Relaxed structures: Fd-3m Y2Ti2O7(100) on P4/nmm NaMgAs(001)

2 cells of Y2Ti2O7(100) on 5 of NaMgAs(001), with [010] along [120]; the film is strained by −3.1% and −3.1% in the plane and +2.3% along its normal. The learned potential PET-MAD placed the film on the substrate, for up to three pairs of terminations. DFT then relaxed up to 6 Å on each side of the interface, with the rest of the substrate held and the rest of the film rigid, and the same atoms of each slab alone.

The interface (30 As, 30 Mg, 30 Na, 112 O, 32 Ti and 32 Y atoms), relaxed in r2SCAN+rVV10:
266
Lattice="4.3654 8.7307 0 -8.7307 4.3654 0 0 0 56" pbc="T T F"
Na -4.372 2.186 7.037
Na -0.007 2.186 7.037
Na -4.372 6.552 7.037
Na -0.007 6.552 7.037
Na -4.372 10.917 7.037
As -6.559 4.369 7.958
As -2.193 4.369 7.958
As 2.172 4.369 7.958
As -2.193 8.734 7.958
As 2.172 8.734 7.958
Mg -2.192 2.184 9.517
Mg -4.378 4.365 9.515
Mg -0.012 4.365 9.515
Mg -6.558 6.549 9.517
Mg -2.192 6.549 9.517
Mg 2.173 6.549 9.517
Mg -4.378 8.73 9.515
Mg -0.012 8.73 9.515
Mg 4.353 8.73 9.515
Mg -2.192 10.915 9.517
As -0.008 2.185 11.045
As -4.373 6.55 11.045
As -0.008 6.55 11.045
As -4.373 10.916 11.045
As -0.008 10.916 11.045
Na -6.548 4.365 12.06
Na -2.183 4.365 12.06
Na 2.183 4.365 12.06
Na -2.183 8.731 12.06
Na 2.183 8.731 12.06
Na -4.365 2.183 13.968
Na 0 2.183 13.968
Na -4.365 6.548 13.968
Na 0 6.548 13.968
Na -4.365 10.913 13.968
As -6.548 4.365 15.013
As -2.183 4.365 15.013
As 2.183 4.365 15.013
As -2.183 8.731 15.013
As 2.183 8.731 15.013
Mg 0 0 16.556
Mg -2.183 2.183 16.556
Mg -4.365 4.365 16.556
Mg 0 4.365 16.556
Mg -6.548 6.548 16.556
Mg -2.183 6.548 16.556
Mg 2.183 6.548 16.556
Mg -4.365 8.731 16.556
Mg 0 8.731 16.556
Mg -2.183 10.913 16.556
As -4.365 2.183 18.099
As 0 2.183 18.099
As -4.365 6.548 18.099
As 0 6.548 18.099
As -4.365 10.913 18.099
Na -6.548 4.365 19.143
Na -2.183 4.365 19.143
Na 2.183 4.365 19.143
Na -2.183 8.731 19.143
Na 2.183 8.731 19.143
Na -4.365 2.183 21.052
Na 0 2.183 21.052
Na -4.365 6.548 21.052
Na 0 6.548 21.052
Na -4.365 10.913 21.052
As -6.394 4.32 22.041
As 2.132 8.771 21.985
As -2.143 4.472 22.129
As -2.291 8.736 22.128
As -6.521 8.616 22.261
Mg -8.668 4.367 23.322
Mg 2.177 6.557 23.446
Mg -2.188 2.27 23.509
Mg -0.102 8.781 23.473
Mg -4.297 4.313 23.668
Mg -6.527 6.392 23.703
Mg -2.187 6.643 23.73
Mg -2.233 10.866 23.666
Mg 0.012 4.364 23.804
Mg -4.888 8.765 24.491
As -0.09 1.952 24.966
As -4.397 11.205 25.032
As 0.138 6.721 25.119
As 0.036 10.888 25.201
As -4.274 6.363 25.324
Na 2.1 8.737 25.36
O -5.855 8.871 26.364
O -1.907 3.542 26.791
Na -1.426 8.968 26.848
Na -7.39 4.071 26.905
Na 1.111 2.937 27.139
Na -0.688 5.34 27.273
Y -3.818 4.394 27.427
Ti -1.968 1.915 27.479
Y 2.64 6.551 27.489
Ti -4.816 7.916 27.517
O 1.762 8.773 28.237
O -5.732 6.551 28.313
O -3.157 8.198 28.276
O -0.475 1.777 28.424
O -4.319 11.792 28.529
O -2.398 5.334 28.726
O -3.162 2.614 28.772
O 0.484 4.146 28.798
O -5.421 9.257 28.816
O -1.347 10.095 28.837
O -5.338 4.175 29.136
O 1.211 6.506 29.258
Y -3.444 10.152 29.652
Ti -4.777 2.469 29.9
Ti 0.91 8.217 29.88
Y -0.323 0.249 30.002
Y -1.421 3.769 29.97
Ti 1.698 4.71 29.964
Ti -5.757 5.833 30.061
Y -2.436 6.936 30.07
O -6.387 7.482 30.865
O 0.279 9.711 30.948
O -7.102 5.1 31.079
O -4.307 6.095 31.104
O -0.502 7.373 31.077
O 2.25 8.246 31.099
O -0.893 2.042 31.212
O -3.103 8.665 31.219
O -1.806 11.196 31.221
O -3.478 3.394 31.264
O 0.353 4.625 31.32
O -5.746 9.913 31.312
O -1.988 5.395 31.744
O -4.167 11.899 31.767
Y -2.521 1.564 32.529
Y 0.696 2.653 32.538
Ti -6.911 3.687 32.539
Ti -3.611 4.747 32.527
Ti -0.336 5.956 32.519
Ti 2.937 6.925 32.509
Y -4.745 8.154 32.498
Y -1.447 9.211 32.494
O -5.273 4.289 33.358
O 1.275 6.472 33.358
O -2.898 3.59 33.807
O -0.209 4.482 33.802
O -7.65 4.99 33.806
O -3.784 6.273 33.804
O -1.102 7.172 33.806
O -6.363 7.563 33.806
O 2.764 8.456 33.804
O 0.185 9.746 33.806
O -5.08 10.138 33.807
O -2.392 11.03 33.802
O -0.909 2.107 34.252
O -3.092 8.655 34.252
Ti -0.361 0.469 35.092
Y -4.726 2.651 35.095
Ti -1.454 3.745 35.094
Y 1.822 4.834 35.095
Y -5.817 5.924 35.094
Ti -2.543 7.018 35.092
Y 0.731 8.107 35.094
Ti -3.637 10.293 35.094
O -1.999 5.381 35.937
O -4.182 11.929 35.937
O -2.696 3.005 36.385
O -0.011 3.896 36.382
O -5.271 4.288 36.384
O -7.844 5.571 36.386
O 1.277 6.471 36.384
O -3.987 6.868 36.381
O -1.296 7.753 36.386
O 2.561 9.05 36.381
O -4.879 9.553 36.385
O -2.194 10.444 36.382
O -6.364 7.563 36.831
O 0.184 9.745 36.831
Ti -2.543 1.562 37.672
Ti 0.73 2.649 37.671
Y -6.908 3.742 37.674
Y -3.635 4.838 37.672
Y -0.36 5.925 37.674
Y 2.913 7.02 37.672
Ti -4.726 8.11 37.672
Ti -1.453 9.197 37.671
O -0.907 2.106 38.516
O -3.09 8.654 38.516
O -3.284 2.807 38.963
O 0.581 4.09 38.962
O -1.998 5.38 38.963
O -7.263 5.773 38.965
O -4.574 6.665 38.959
O -0.715 7.956 38.965
O 1.974 8.848 38.959
O -5.467 9.355 38.963
O -1.602 10.639 38.962
O -4.18 11.928 38.963
O -5.275 4.289 39.409
O 1.273 6.472 39.409
Ti -4.726 2.652 40.249
Ti 1.822 4.835 40.249
Y -0.36 0.468 40.252
Y -1.452 3.742 40.252
Ti -5.82 5.928 40.251
Y -2.543 7.017 40.252
Ti 0.728 8.11 40.251
Y -3.634 10.29 40.252
O -6.364 7.564 41.095
O 0.184 9.747 41.095
O -0.906 2.105 41.542
O -3.479 3.388 41.543
O 0.378 4.685 41.539
O -7.061 5.187 41.543
O -4.376 6.079 41.539
O -0.513 7.37 41.543
O 2.172 8.261 41.539
O -3.089 8.653 41.542
O -5.662 9.936 41.543
O -1.805 11.233 41.539
O -1.999 5.38 41.989
O -4.182 11.928 41.989
Y -2.579 1.58 42.824
Y 0.767 2.654 42.833
Ti -6.952 3.85 42.844
Ti -3.66 4.86 42.8
Ti -0.403 6.032 42.844
Ti 2.888 7.042 42.8
Y -4.762 8.128 42.824
Y -1.416 9.202 42.833
O -5.247 4.235 43.545
O 1.301 6.417 43.545
O -7.711 5.015 44.009
O -1.163 7.198 44.009
O -3.92 6.314 44.088
O 2.628 8.497 44.088
O -6.395 7.657 44.187
O 0.153 9.839 44.187
O -2.938 3.658 44.31
O -5.121 10.206 44.31
O -0.91 2.25 44.355
O -0.167 4.612 44.378
O -3.093 8.798 44.355
O -2.35 11.16 44.378
Ti -0.57 0.593 45.309
Ti -2.753 7.141 45.309
Y -4.743 2.901 45.394
Ti -1.408 3.835 45.396
Y 1.805 5.084 45.394
Ti -3.591 10.383 45.396
Y -5.697 6.228 45.717
Y 0.852 8.411 45.717
O -2.183 5.44 46.069
O -4.366 11.989 46.069
O -7.86 5.727 46.45
O -4.037 7.457 46.477
O -1.311 7.91 46.45
O 2.511 9.639 46.477
O -5.592 4.296 46.804
O 0.956 6.479 46.804
O -6.651 7.913 47.079
O -0.102 10.095 47.079
O -0.738 3.756 47.254
O -2.92 10.304 47.254
Ti 0.698 2.624 47.746
Y -7.442 3.937 47.725
Y -0.894 6.12 47.725
Ti -1.484 9.172 47.746
O -7.799 5.741 49
O -1.251 7.924 49

The strained slab of Fd-3m Y2Ti2O7(100) alone (112 O, 32 Ti and 32 Y atoms), relaxed in r2SCAN+rVV10:
176
Lattice="4.3654 8.7307 0 -8.7307 4.3654 0 0 0 35.84" pbc="T T F"
O -2.801 2.768 6.602
O -5.573 9.211 6.742
Y -3.784 4.383 7.841
Ti -2.258 1.707 7.904
Y 2.647 6.669 7.894
Ti -5.015 8.166 8.061
O -4.64 6.301 8.445
O -3.232 8.433 8.523
O 1.622 8.682 8.486
O -0.699 2.023 8.727
O -4.312 11.909 8.705
O -2.099 5.196 8.844
O -3.155 2.706 9.132
O -6.67 7.51 9.083
O -1.16 10.066 9.138
O -5.308 9.562 9.283
O -5.368 4.148 9.469
O 1.128 6.29 9.479
Y -3.25 10.28 9.808
Y -2.564 6.943 10.019
Ti -5.753 5.991 10.103
Y -0.256 0.327 10.197
Ti -4.752 2.474 10.238
Ti 0.823 8.059 10.215
Y -1.487 3.736 10.305
Ti 1.923 4.616 10.37
O -4.276 6.05 11.231
O 0.344 9.657 11.247
O -7.054 5.112 11.251
O -0.568 7.325 11.268
O 2.278 8.12 11.255
O 0.337 4.555 11.42
O -6.261 7.448 11.412
O -3.084 8.672 11.379
O -0.876 1.994 11.505
O -1.78 11.173 11.511
O -3.413 3.372 11.552
O -5.813 9.847 11.676
O -1.981 5.401 12.02
O -4.16 11.91 11.992
Ti -6.899 3.719 12.747
Ti -3.633 4.796 12.745
Y -1.431 9.173 12.699
Y -2.508 1.605 12.823
Y 0.752 2.605 12.782
Ti -0.348 5.915 12.767
Ti 2.96 6.964 12.789
Y -4.653 8.148 12.792
O -5.261 4.3 13.604
O 1.287 6.483 13.604
O -0.198 4.494 14.047
O -3.773 6.284 14.05
O 2.775 8.467 14.05
O -2.38 11.042 14.047
O -2.887 3.601 14.053
O -7.638 5.001 14.051
O -1.091 7.184 14.051
O -6.352 7.574 14.051
O 0.196 9.757 14.051
O -5.069 10.149 14.053
O -0.898 2.118 14.497
O -3.081 8.666 14.497
Ti -0.349 0.481 15.338
Y -4.714 2.662 15.34
Ti -1.443 3.756 15.339
Y 1.834 4.845 15.34
Y -5.806 5.935 15.34
Ti -2.532 7.029 15.338
Y 0.742 8.118 15.34
Ti -3.626 10.304 15.339
O -1.988 5.393 16.183
O -4.17 11.941 16.183
O -2.685 3.016 16.631
O 0 3.907 16.627
O -5.26 4.299 16.63
O -7.833 5.582 16.631
O 1.288 6.482 16.63
O -3.976 6.879 16.627
O -1.285 7.764 16.631
O 2.572 9.062 16.627
O -4.867 9.564 16.631
O -2.182 10.455 16.627
O -6.353 7.574 17.077
O 0.195 9.757 17.077
Ti -2.532 1.573 17.918
Ti 0.741 2.66 17.917
Y -6.897 3.753 17.919
Y -3.624 4.849 17.918
Y -0.349 5.936 17.919
Y 2.924 7.031 17.918
Ti -4.715 8.121 17.918
Ti -1.441 9.208 17.917
O -0.896 2.118 18.761
O -3.079 8.666 18.761
O -3.273 2.818 19.209
O 0.592 4.102 19.207
O -1.986 5.391 19.209
O -7.252 5.784 19.21
O -4.563 6.676 19.205
O -0.704 7.967 19.21
O 1.985 8.859 19.205
O -5.456 9.366 19.209
O -1.59 10.65 19.207
O -4.169 11.94 19.209
O -5.263 4.3 19.655
O 1.285 6.483 19.655
Y -0.349 0.48 20.498
Ti -4.715 2.663 20.495
Y -1.44 3.753 20.497
Ti 1.833 4.846 20.495
Ti -5.808 5.939 20.497
Y -2.532 7.028 20.498
Ti 0.74 8.121 20.497
Y -3.623 10.301 20.497
O -6.353 7.575 21.34
O 0.195 9.758 21.34
O -0.895 2.116 21.787
O -3.468 3.399 21.789
O 0.389 4.696 21.784
O -7.05 5.198 21.788
O -4.365 6.09 21.785
O -0.502 7.381 21.788
O 2.183 8.272 21.785
O -3.077 8.664 21.787
O -5.65 9.947 21.789
O -1.793 11.244 21.784
O -1.988 5.391 22.235
O -4.17 11.939 22.235
Ti -3.648 4.871 23.045
Ti 2.9 7.054 23.045
Y -2.568 1.591 23.07
Y 0.778 2.665 23.079
Ti -6.94 3.861 23.089
Ti -0.392 6.044 23.089
Y -4.75 8.139 23.07
Y -1.405 9.213 23.079
O -5.236 4.246 23.791
O 1.312 6.429 23.791
O -7.7 5.026 24.255
O -3.909 6.325 24.333
O -1.152 7.209 24.255
O 2.639 8.508 24.333
O -6.383 7.668 24.432
O 0.165 9.85 24.432
O -0.899 2.261 24.601
O -2.927 3.669 24.555
O -0.156 4.623 24.624
O -3.082 8.809 24.601
O -5.11 10.217 24.555
O -2.339 11.171 24.624
Ti -0.559 0.604 25.554
Y -4.731 2.913 25.64
Ti -1.397 3.846 25.642
Y 1.817 5.095 25.64
Ti -2.742 7.152 25.554
Ti -3.579 10.395 25.642
Y -5.685 6.24 25.963
Y 0.863 8.422 25.963
O -2.172 5.452 26.314
O -4.355 12 26.314
O -7.848 5.739 26.696
O -4.025 7.468 26.723
O -1.3 7.921 26.696
O 2.523 9.651 26.723
O -5.581 4.308 27.049
O 0.967 6.49 27.049
O -6.639 7.924 27.325
O -0.091 10.106 27.325
O -0.726 3.767 27.499
O -2.909 10.315 27.499
Ti 0.71 2.635 27.992
Y -7.431 3.948 27.971
Y -0.883 6.131 27.971
Ti -1.473 9.184 27.992
O -7.787 5.753 29.245
O -1.239 7.935 29.245

The interface (30 As, 30 Mg, 30 Na, 112 O, 32 Ti and 32 Y atoms), relaxed in r2SCAN+rVV10:
266
Lattice="4.3654 8.7307 0 -8.7307 4.3654 0 0 0 57.6" pbc="T T F"
Na -4.372 2.186 6.938
Na -0.007 2.186 6.938
Na -4.372 6.552 6.938
Na -0.007 6.552 6.938
Na -4.372 10.917 6.938
As -6.559 4.369 7.859
As -2.193 4.369 7.859
As 2.172 4.369 7.859
As -2.193 8.734 7.859
As 2.172 8.734 7.859
Mg -2.192 2.184 9.418
Mg -4.378 4.365 9.416
Mg -0.012 4.365 9.416
Mg -6.558 6.549 9.418
Mg -2.192 6.549 9.418
Mg 2.173 6.549 9.418
Mg -4.378 8.73 9.416
Mg -0.012 8.73 9.416
Mg 4.353 8.73 9.416
Mg -2.192 10.915 9.418
As -0.008 2.185 10.946
As -4.373 6.55 10.946
As -0.008 6.55 10.946
As -4.373 10.916 10.946
As -0.008 10.916 10.946
Na -6.548 4.365 11.961
Na -2.183 4.365 11.961
Na 2.183 4.365 11.961
Na -2.183 8.731 11.961
Na 2.183 8.731 11.961
Na -4.365 2.183 13.869
Na 0 2.183 13.869
Na -4.365 6.548 13.869
Na 0 6.548 13.869
Na -4.365 10.913 13.869
As -6.548 4.365 14.914
As -2.183 4.365 14.914
As 2.183 4.365 14.914
As -2.183 8.731 14.914
As 2.183 8.731 14.914
Mg 0 0 16.457
Mg -2.183 2.183 16.457
Mg -4.365 4.365 16.457
Mg 0 4.365 16.457
Mg -6.548 6.548 16.457
Mg -2.183 6.548 16.457
Mg 2.183 6.548 16.457
Mg -4.365 8.731 16.457
Mg 0 8.731 16.457
Mg -2.183 10.913 16.457
As -4.365 2.183 18
As 0 2.183 18
As -4.365 6.548 18
As 0 6.548 18
As -4.365 10.913 18
Na -6.548 4.365 19.044
Na -2.183 4.365 19.044
Na 2.183 4.365 19.044
Na -2.183 8.731 19.044
Na 2.183 8.731 19.044
Na -4.365 2.183 20.953
Na 0 2.183 20.953
Na -4.365 6.548 20.953
Na 0 6.548 20.953
Na -4.365 10.913 20.953
As -2.23 4.341 21.948
As -6.572 4.351 22.029
As -6.497 8.715 21.958
As -2.25 8.801 21.962
As 2.196 8.762 21.974
Mg -2.206 6.561 23.409
Mg -0.037 8.776 23.448
Mg 0.021 4.367 23.456
Mg -6.538 6.546 23.539
Mg 2.19 6.542 23.523
Mg -2.201 2.209 23.578
Mg -4.382 4.332 23.596
Mg -4.385 8.749 23.632
Mg 4.323 8.748 23.588
Mg -2.234 10.919 23.64
As -0.02 6.577 24.863
As -0.016 2.253 25.055
As -4.293 6.518 25.069
As -0.033 10.9 25.121
As -4.447 10.919 25.174
Na -1.784 4.781 26.213
Na 1.69 8.719 26.177
Na -6.991 4.336 26.307
Na -2.063 8.272 26.307
Na -6.461 7.629 26.665
O -6.005 5.744 28.04
O -1.961 6.543 27.984
O 0.07 0.196 28.094
O 0.862 7.763 28.136
Y -3.925 5.733 28.998
Ti -0.538 7.054 29.045
Y 2.878 7.713 29.113
Ti -7.374 5.255 29.153
O 0.826 6.066 30.087
O -1.03 8.45 30.18
O 0.86 2.287 30.267
O -4.383 7.324 30.301
O -5.747 4.856 30.379
O -1.842 5.968 30.429
O 2.17 9.209 30.445
O -3.892 12.697 30.499
O -3.349 3.848 30.818
O -5.362 10.546 30.845
O -1.964 11.037 31.381
Y -2.72 7.861 31.542
Ti -5.028 3.642 31.589
Y 0.438 9.22 31.647
Ti -3.844 11.251 31.65
Y -0.608 1.232 31.69
Ti -1.822 4.737 31.737
Ti 1.579 5.811 31.685
Y -6.006 6.756 31.659
O -0.09 5.178 32.547
O -1.535 3.121 32.817
O 1.411 7.255 32.787
O -6.417 8.789 32.776
O -2.515 5.884 32.936
O -3.64 9.736 32.925
O -4.311 2.317 32.962
O -5.309 4.838 32.977
O -7.689 6.251 33
O -1.135 8.418 32.974
O -4.398 12.376 33.024
O -4.481 7.306 33.407
O 2.149 9.523 33.446
Ti -2.805 2.438 34.194
Y 0.452 3.56 34.152
Y -0.593 6.801 34.217
Ti -4.957 8.98 34.174
Ti -3.926 5.711 34.303
Ti 2.672 7.883 34.265
Y -1.689 9.976 34.324
Y -7.213 4.75 34.412
O -3.353 4.07 35.069
O -5.536 10.618 35.069
O -1.366 2.589 35.516
O -0.08 5.162 35.516
O -5.337 5.551 35.517
O -2.659 6.452 35.514
O 1.211 7.734 35.517
O -6.237 8.237 35.512
O 3.889 8.634 35.514
O -3.549 9.137 35.516
O 0.311 10.42 35.512
O -2.262 11.71 35.516
O -7.717 6.252 35.962
O -1.169 8.434 35.962
Ti -0.625 1.343 36.802
Y -4.992 3.525 36.805
Y -1.718 4.616 36.804
Y 1.556 5.708 36.805
Ti -6.079 6.799 36.804
Ti -2.808 7.891 36.802
Ti 0.468 8.981 36.804
Y -3.901 11.164 36.804
O -4.443 7.345 37.647
O 2.105 9.527 37.647
O -0.785 2.782 38.096
O -3.355 4.071 38.094
O -8.61 4.463 38.091
O -5.927 5.361 38.095
O -2.062 6.646 38.091
O 0.621 7.544 38.095
O -6.825 8.044 38.092
O -2.967 9.33 38.096
O -0.277 10.226 38.092
O -5.538 10.619 38.094
O -0.079 5.161 38.542
O -2.262 11.709 38.542
Y -2.809 2.434 39.384
Ti 0.464 3.523 39.382
Ti -7.172 4.617 39.382
Y -3.897 5.71 39.382
Ti -0.624 6.8 39.382
Y 2.651 7.892 39.382
Y -4.992 8.982 39.384
Ti -1.719 10.071 39.382
O -7.718 6.253 40.226
O -1.171 8.436 40.226
O -0.972 3.368 40.675
O 1.706 4.269 40.672
O -5.732 4.772 40.673
O -1.871 6.055 40.669
O 0.816 6.954 40.673
O -4.445 7.345 40.673
O 2.103 9.528 40.673
O -3.154 9.916 40.675
O -0.476 10.817 40.672
O -4.054 12.603 40.669
O -3.352 4.069 41.119
O -5.534 10.617 41.119
Y -0.626 1.342 41.963
Ti -4.991 3.526 41.96
Ti -1.714 4.616 41.962
Ti 1.557 5.708 41.96
Y -6.084 6.799 41.962
Y -2.809 7.89 41.963
Y 0.464 8.981 41.962
Ti -3.897 11.164 41.962
O -0.078 5.162 42.805
O -2.261 11.71 42.805
O -4.244 2.281 43.249
O -2.459 5.861 43.25
O -6.427 8.829 43.249
O -4.642 12.409 43.25
O -1.561 3.178 43.253
O -5.15 4.965 43.253
O -7.72 6.253 43.252
O 1.398 7.147 43.253
O -1.172 8.436 43.252
O -3.744 9.726 43.253
O -4.445 7.344 43.699
O 2.103 9.527 43.699
Ti -2.813 2.457 44.427
Ti -4.996 9.005 44.427
Y 0.462 3.552 44.512
Y -1.721 10.1 44.512
Y -7.174 4.624 44.594
Ti -3.894 5.695 44.62
Y -0.626 6.806 44.594
Ti 2.654 7.878 44.62
O -3.349 4.051 45.289
O -5.532 10.599 45.289
O -1.377 2.621 45.784
O -0.07 5.136 45.79
O -6.243 8.272 45.786
O -3.559 9.169 45.784
O 0.305 10.455 45.786
O -2.253 11.684 45.79
O -5.321 5.509 45.95
O -2.643 6.402 45.948
O 1.227 7.692 45.95
O 3.905 8.584 45.948
O -7.694 6.185 46.306
O -1.147 8.368 46.306
Ti -0.735 1.507 47.041
Ti -6.088 6.995 47.044
Ti -2.917 8.055 47.041
Ti 0.461 9.178 47.044
Y -4.976 3.509 47.169
Y -1.716 4.596 47.172
Y 1.571 5.691 47.169
Y -3.899 11.145 47.172
O -4.412 7.256 47.952
O 2.136 9.439 47.952
O -0.644 2.781 48.303
O -6.927 7.958 48.309
O -2.826 9.329 48.303
O -0.379 10.141 48.309
O -3.32 3.969 48.418
O -5.503 10.517 48.418
O -0.184 5.48 48.563
O -2.366 12.028 48.563
Y -2.795 2.397 49.728
Ti 0.296 4.042 49.733
Y -4.978 8.945 49.728
Ti -1.886 10.59 49.733
O -1.095 3.437 50.686
O 1.77 4.401 50.687
O -3.278 9.985 50.686
O -0.413 10.949 50.687

The strained slab of Fd-3m Y2Ti2O7(100) alone (112 O, 32 Ti and 32 Y atoms), relaxed in r2SCAN+rVV10:
176
Lattice="4.3654 8.7307 0 -8.7307 4.3654 0 0 0 35.84" pbc="T T F"
O 0.031 0.278 6.623
O -5.857 5.65 6.613
O -2.065 6.614 6.598
O 0.806 7.703 6.659
Y 2.794 7.844 7.546
Ti -7.313 5.262 7.577
Y -3.861 5.741 7.551
Ti -0.626 7.116 7.552
O 0.755 6.15 8.704
O -1.05 8.523 8.747
O 0.917 2.276 8.793
O -4.376 7.318 8.903
O -5.762 4.833 8.979
O -1.833 6.008 9.027
O 2.157 9.273 8.984
O -3.889 12.705 9.012
O -3.33 3.862 9.406
O -5.4 10.582 9.367
O -1.992 11.053 10.022
Ti -5.033 3.659 10.148
Y -2.717 7.927 10.062
Y -0.571 1.276 10.16
Ti 1.586 5.849 10.207
Y -6.019 6.761 10.172
Y 0.441 9.204 10.196
Ti -3.879 11.302 10.159
Ti -1.829 4.772 10.3
O -0.094 5.189 11.121
O -6.414 8.808 11.337
O -1.54 3.134 11.386
O 1.415 7.273 11.365
O -4.295 2.305 11.522
O -2.528 5.907 11.514
O -7.697 6.262 11.548
O -1.144 8.43 11.538
O -3.689 9.74 11.477
O -5.295 4.839 11.563
O -4.431 12.393 11.565
O -4.51 7.309 12.028
O 2.162 9.534 12.035
Ti -2.803 2.457 12.721
Y 0.455 3.578 12.693
Y -0.614 6.798 12.749
Ti -4.972 9 12.69
Ti 2.653 7.901 12.816
Y -7.228 4.758 12.945
Ti -3.942 5.716 12.853
Y -1.702 10 12.851
O -3.366 4.082 13.622
O -5.549 10.63 13.622
O -1.379 2.601 14.069
O -0.093 5.175 14.069
O -5.35 5.563 14.071
O -2.672 6.464 14.068
O 1.198 7.746 14.071
O -6.25 8.25 14.065
O 3.876 8.646 14.068
O -3.562 9.149 14.069
O 0.298 10.432 14.065
O -2.276 11.723 14.069
O -7.73 6.264 14.515
O -1.182 8.446 14.515
Ti -0.638 1.355 15.355
Y -5.005 3.537 15.358
Y -1.731 4.628 15.357
Y 1.543 5.72 15.358
Ti -6.092 6.811 15.357
Ti -2.821 7.903 15.355
Ti 0.456 8.993 15.357
Y -3.914 11.176 15.357
O -4.456 7.357 16.201
O 2.092 9.539 16.201
O -0.798 2.794 16.649
O -3.368 4.083 16.647
O -8.623 4.475 16.645
O -5.94 5.373 16.648
O -2.074 6.658 16.645
O 0.608 7.556 16.648
O -6.838 8.056 16.645
O -2.981 9.342 16.649
O -0.29 10.239 16.645
O -5.551 10.631 16.647
O -0.092 5.173 17.095
O -2.275 11.721 17.095
Y -2.822 2.446 17.937
Ti 0.451 3.535 17.935
Ti -7.185 4.63 17.936
Y -3.91 5.722 17.935
Ti -0.637 6.812 17.936
Y 2.638 7.904 17.935
Y -5.005 8.994 17.937
Ti -1.732 10.083 17.935
O -7.731 6.265 18.779
O -1.184 8.448 18.779
O -0.985 3.38 19.228
O 1.693 4.281 19.225
O -5.745 4.784 19.226
O -1.884 6.067 19.223
O 0.803 6.967 19.226
O -4.458 7.357 19.227
O 2.09 9.54 19.227
O -3.167 9.928 19.228
O -0.489 10.829 19.225
O -4.067 12.615 19.223
O -3.365 4.081 19.673
O -5.547 10.629 19.673
Y -0.639 1.355 20.516
Ti -5.004 3.538 20.513
Ti -1.727 4.628 20.515
Ti 1.544 5.72 20.513
Y -6.097 6.811 20.515
Y -2.822 7.903 20.516
Y 0.451 8.994 20.515
Ti -3.91 11.176 20.515
O -0.091 5.174 21.358
O -2.274 11.722 21.358
O -4.257 2.293 21.802
O -1.574 3.19 21.806
O -5.163 4.977 21.806
O -2.472 5.873 21.803
O -7.733 6.266 21.805
O 1.385 7.159 21.806
O -1.185 8.448 21.805
O -6.44 8.841 21.802
O -3.757 9.738 21.806
O -4.655 12.421 21.803
O -4.458 7.356 22.252
O 2.091 9.539 22.252
Ti -2.826 2.469 22.98
Ti -5.009 9.017 22.98
Y 0.449 3.564 23.065
Y -7.187 4.636 23.147
Y -0.639 6.818 23.147
Y -1.734 10.112 23.065
Ti -3.907 5.707 23.173
Ti 2.641 7.89 23.173
O -3.362 4.063 23.842
O -5.545 10.611 23.842
O -1.39 2.633 24.338
O -0.083 5.148 24.343
O -6.256 8.284 24.339
O -3.572 9.181 24.338
O 0.292 10.467 24.339
O -2.266 11.696 24.343
O -5.334 5.521 24.503
O -2.656 6.414 24.501
O 1.214 7.704 24.503
O 3.892 8.596 24.501
O -7.707 6.197 24.859
O -1.159 8.38 24.859
Ti -0.748 1.52 25.594
Ti -6.101 7.008 25.597
Ti -2.93 8.068 25.594
Ti 0.448 9.19 25.597
Y -4.989 3.521 25.722
Y -1.729 4.609 25.725
Y 1.558 5.704 25.722
Y -3.912 11.157 25.725
O -4.425 7.268 26.505
O 2.123 9.451 26.505
O -0.657 2.793 26.856
O 1.791 3.605 26.862
O -2.839 9.341 26.856
O -0.392 10.153 26.862
O -3.333 3.981 26.971
O -5.516 10.529 26.971
O -0.197 5.492 27.117
O -2.38 12.04 27.117
Y -2.808 2.409 28.281
Ti 0.283 4.054 28.286
Y -4.991 8.957 28.281
Ti -1.9 10.602 28.286
O -1.108 3.449 29.239
O 1.757 4.413 29.24
O -3.291 9.997 29.239
O -0.426 10.961 29.24
